Relaxed surfaces of Ba3IrC3N3 (P63/m)

Miller indices refer to the conventional cell with roughly a = 9.3 Å, c = 5.8 Å. A slab's termination, or an adsorbate's site, needn't be the most stable one. Unless it was free, the lattice is the bulk crystal's, which may come from another functional.

A (10-10) slab (12 Ba, 12 C, 4 Ir and 12 N atoms), relaxed in r2SCAN:
40
Lattice="5.7933 0 0 0 9.2669 0 0 0 31.3642" pbc="T T F"
N 1.448 2.549 7.991
Ba 4.345 3.097 8.39
C 1.448 3.454 8.805
C 1.448 6.541 10.046
N 4.345 1.146 10.13
N 1.448 7.768 10.074
Ba 4.345 7.23 10.237
Ir 1.448 4.659 10.3
Ba 1.448 1.133 10.727
C 4.345 0.748 11.301
C 1.448 3.942 12.031
Ba 4.345 3.585 12.686
Ir 4.345 0.028 13.035
N 1.448 3.505 13.19
Ba 1.448 6.711 13.174
C 4.345 7.429 13.302
N 4.345 6.208 13.46
C 4.345 1.186 14.539
Ba 1.448 1.528 15.086
N 4.345 1.991 15.464
N 1.448 7.276 15.9
Ba 4.345 7.739 16.278
C 1.448 8.08 16.826
N 1.448 3.059 17.904
C 1.448 1.838 18.062
Ba 4.345 2.556 18.19
N 4.345 5.762 18.174
Ir 1.448 9.239 18.329
Ba 1.448 5.682 18.678
C 4.345 5.325 19.333
C 1.448 8.519 20.063
Ba 4.345 8.134 20.637
Ba 1.448 2.037 21.127
Ir 4.345 4.608 21.064
N 1.448 8.121 21.234
N 4.345 1.498 21.29
C 4.345 2.726 21.318
C 4.345 5.813 22.559
Ba 1.448 6.17 22.974
N 4.345 6.718 23.373

A (0001) slab (12 Ba, 12 C, 4 Ir and 12 N atoms), relaxed in r2SCAN:
40
Lattice="9.2669 0 0 -4.6334 8.0254 0 0 0 24.49" pbc="T T F"
N 1.259 2.49 7.915
C 0.795 3.633 7.907
C -1.885 5.52 7.907
N -3.107 5.69 7.915
C 1.089 6.897 7.907
N 1.848 7.871 7.915
Ba 3.067 0.41 7.994
Ba 7.378 2.451 7.994
Ba 3.455 5.164 7.994
Ir 0 5.35 8.108
Ir 4.633 2.675 10.736
N 2.667 0.251 10.76
C 3.459 1.195 10.763
N 7.716 2.184 10.76
C 6.502 2.398 10.763
Ba 1.087 3.053 10.797
C 3.939 4.432 10.763
Ba -2.533 5.557 10.797
N 3.517 5.59 10.76
Ba 1.446 7.44 10.797
Ba 3.188 0.585 13.693
N 1.116 2.435 13.73
Ba 7.166 2.468 13.693
C 0.695 3.594 13.727
Ba 3.546 4.972 13.693
C -1.869 5.627 13.727
N -3.083 5.841 13.73
C 1.174 6.83 13.727
N 1.967 7.774 13.73
Ir 0 5.35 13.754
Ir 4.633 2.675 16.382
Ba 1.178 2.861 16.496
Ba -2.745 5.575 16.496
Ba 1.567 7.615 16.496
N 2.786 0.154 16.575
C 3.544 1.128 16.583
N 7.74 2.335 16.575
C 6.518 2.505 16.583
C 3.838 4.392 16.583
N 3.374 5.536 16.575

A (11-20) slab (18 Ba, 18 C, 6 Ir and 18 N atoms), relaxed in r2SCAN:
60
Lattice="5.7933 0 0 0 16.0507 0 0 0 31.2343" pbc="T T F"
N 1.448 9.991 7.907
Ba 4.345 10.344 8.526
C 1.448 10.423 9.047
N 4.345 7.889 9.246
Ba 1.448 7.523 9.644
C 4.345 6.805 9.837
N 4.345 2.324 10.027
Ba 1.448 3.008 10.092
C 4.345 3.51 10.3
Ir 1.448 10.736 10.938
Ir 4.345 5.306 10.982
C 1.448 12.503 11.641
C 1.448 9.259 12.087
Ba 4.345 12.991 12.139
N 1.448 13.57 12.247
Ba 4.345 8.551 12.421
N 1.448 2.209 12.566
C 4.345 5.556 12.845
N 1.448 8.279 12.848
Ba 4.345 2.477 13.103
Ba 1.448 5.636 13.577
N 4.345 15.803 13.644
C 1.448 2.428 13.781
N 4.345 5.774 14.063
Ba 1.448 15.475 14.148
N 4.345 10.465 14.437
C 4.345 14.864 14.438
Ba 1.448 11.037 14.491
C 4.345 11.615 14.876
Ir 1.448 2.685 15.644
Ir 4.345 13.365 15.59
C 1.448 4.436 16.359
Ba 4.345 5.014 16.744
C 1.448 1.187 16.797
N 1.448 5.585 16.797
Ba 4.345 0.575 17.087
N 1.448 10.277 17.171
C 4.345 13.623 17.453
N 1.448 0.248 17.59
Ba 4.345 10.415 17.657
Ba 1.448 13.573 18.131
N 4.345 7.772 18.387
C 1.448 10.495 18.389
N 4.345 13.842 18.668
Ba 1.448 7.5 18.813
N 4.345 2.481 18.987
Ba 1.448 3.06 19.095
C 4.345 6.791 19.147
C 4.345 3.548 19.594
Ir 4.345 5.314 20.296
Ir 1.448 10.745 20.252
C 1.448 12.54 20.935
Ba 4.345 13.043 21.142
N 1.448 13.727 21.207
C 1.448 9.246 21.398
Ba 4.345 8.528 21.59
N 1.448 8.162 21.989
C 4.345 5.628 22.187
Ba 1.448 5.707 22.708
N 4.345 6.059 23.327

A (12-30) slab (24 Ba, 24 C, 8 Ir and 24 N atoms), relaxed in r2SCAN:
80
Lattice="5.7933 0 0 0 24.5179 0 0 0 31.7868" pbc="T T F"
N 1.448 17.897 7.958
Ba 4.345 18.36 8.492
C 1.448 18.549 8.989
N 4.345 16.101 9.691
Ba 1.448 15.827 10.15
C 4.345 15.156 10.486
Ir 1.448 19.231 10.78
N 1.448 2.301 10.89
C 1.448 21.103 11.121
Ba 4.345 2.72 11.462
Ba 1.448 11.489 11.482
Ba 4.345 21.673 11.507
N 1.448 22.267 11.507
N 4.345 10.799 11.57
C 4.345 12.016 11.599
Ir 4.345 13.912 11.904
C 1.448 2.886 11.958
C 1.448 18.013 12.2
N 4.345 0.278 12.437
Ba 4.345 17.382 12.669
Ba 1.448 0.044 12.965
N 1.448 17.202 13.14
C 4.345 24.003 13.384
C 4.345 14.528 13.681
Ir 1.448 3.54 13.765
N 1.448 11.204 14.069
C 1.448 5.386 14.193
N 4.345 19.681 14.248
Ba 1.448 20.251 14.188
Ba 1.448 14.751 14.367
C 4.345 20.892 14.457
Ba 4.345 11.533 14.551
Ba 4.345 5.994 14.692
N 1.448 6.516 14.685
N 4.345 14.994 14.826
Ir 4.345 22.755 14.792
C 1.448 2.275 15.146
C 1.448 11.661 15.214
Ba 4.345 1.74 15.628
N 4.345 9.004 15.673
N 1.448 1.504 16.114
Ba 1.448 8.767 16.159
C 4.345 8.233 16.64
C 4.345 23.365 16.572
Ir 1.448 12.271 16.995
N 1.448 20.032 16.961
N 4.345 3.992 17.102
Ba 1.448 4.514 17.095
Ba 1.448 23.492 17.236
C 1.448 14.133 17.329
Ba 4.345 20.274 17.419
N 1.448 15.345 17.539
C 4.345 5.122 17.594
Ba 4.345 14.774 17.598
N 4.345 23.821 17.718
Ir 4.345 6.967 18.022
C 1.448 20.497 18.106
C 1.448 11.022 18.403
N 4.345 17.824 18.647
Ba 4.345 10.464 18.822
Ba 1.448 17.643 19.118
N 1.448 10.23 19.35
C 4.345 17.013 19.587
C 4.345 7.621 19.829
Ir 1.448 21.113 19.883
C 1.448 23.01 20.188
N 1.448 24.227 20.216
Ba 1.448 7.788 20.324
N 4.345 12.759 20.28
Ba 1.448 13.352 20.28
Ba 4.345 23.537 20.304
C 4.345 13.922 20.666
N 4.345 8.207 20.896
Ir 4.345 15.795 21.007
C 1.448 19.87 21.301
Ba 4.345 19.199 21.636
N 1.448 18.924 22.096
C 4.345 16.476 22.798
Ba 1.448 16.665 23.295
N 4.345 17.128 23.828
